Relaxed surfaces of TiC2N4 (Pn-3m)

Miller indices refer to the conventional cell with roughly a = 7.1 Å. A slab's termination, or an adsorbate's site, needn't be the most stable one. Unless it was free, the lattice is the bulk crystal's, which may come from another functional.

A (111) slab (12 C, 24 N and 6 Ti atoms), relaxed in r2SCAN:
42
Lattice="10.1044 0 0 5.0522 8.7507 0 0 0 25.3726" pbc="T T F"
N 0 0 7.31
Ti 5.052 2.917 7.671
N 5.052 1.12 8.089
N 3.496 3.815 8.089
N 6.608 3.815 8.089
C 0 0 8.498
C 7.592 4.383 8.537
C 12.617 4.383 8.537
C 10.104 8.735 8.537
N 8.564 4.944 8.963
N 11.645 4.944 8.963
N 10.104 7.613 8.963
Ti 10.104 5.834 9.612
N 0 0 9.762
N 10.104 5.834 11.476
Ti 0 0 11.572
N 1.558 0.899 12.217
N 8.547 0.899 12.217
N 5.052 6.952 12.217
C 2.526 1.458 12.686
C 7.578 1.458 12.686
C 5.052 5.834 12.686
C 10.104 5.834 12.686
N 3.495 2.018 13.155
N 6.61 2.018 13.155
N 5.052 4.715 13.155
Ti 5.052 2.917 13.801
N 10.104 5.834 13.896
N 5.052 2.917 15.61
Ti 10.104 5.834 15.76
N 10.104 4.055 16.41
N 8.564 6.723 16.41
N 11.645 6.723 16.41
C 10.104 2.932 16.835
C 7.592 7.285 16.835
C 12.617 7.285 16.835
C 5.052 2.917 16.875
N 10.104 1.797 17.284
N 6.608 7.852 17.284
N 13.601 7.852 17.284
Ti 0 0 17.702
N 5.052 2.917 18.062

A (110) slab (12 C, 24 N and 6 Ti atoms), relaxed in r2SCAN with the first 14 atoms held:
42
Lattice="7.1449 0 0 0 10.1044 0 0 0 28.3195" pbc="T T F"
Ti 0 0 12.402
N 6.058 1.537 12.402
C 5.359 2.526 12.402
N 4.659 3.515 12.402
Ti 3.572 5.052 12.402
N 4.659 6.589 12.402
C 5.359 7.578 12.402
N 6.058 8.567 12.402
N 1.087 0 13.939
N 2.486 5.052 13.939
C 1.786 0 14.928
C 1.786 5.052 14.928
N 2.486 0 15.917
N 1.087 5.052 15.917
N 4.567 1.608 6.961
C 5.359 2.526 6.971
N 6.15 3.444 6.961
N 6.15 6.66 6.961
C 5.359 7.578 6.971
N 4.567 8.497 6.961
Ti 3.663 0 7.399
Ti 7.054 5.052 7.399
N 2.437 0 8.763
N 1.136 5.052 8.763
C 1.758 0 9.794
C 1.814 5.052 9.794
N 1.093 0 10.783
N 2.48 5.052 10.783
Ti 3.549 0 17.553
N 4.572 1.603 17.585
C 5.359 2.526 17.603
N 6.146 3.449 17.585
Ti 0.023 5.052 17.553
N 6.146 6.655 17.585
C 5.359 7.578 17.603
N 4.572 8.501 17.585
N 2.201 0 18.784
N 1.371 5.052 18.784
C 1.006 0 19.169
C 2.567 5.052 19.169
N 7.008 0 19.508
N 3.71 5.052 19.508
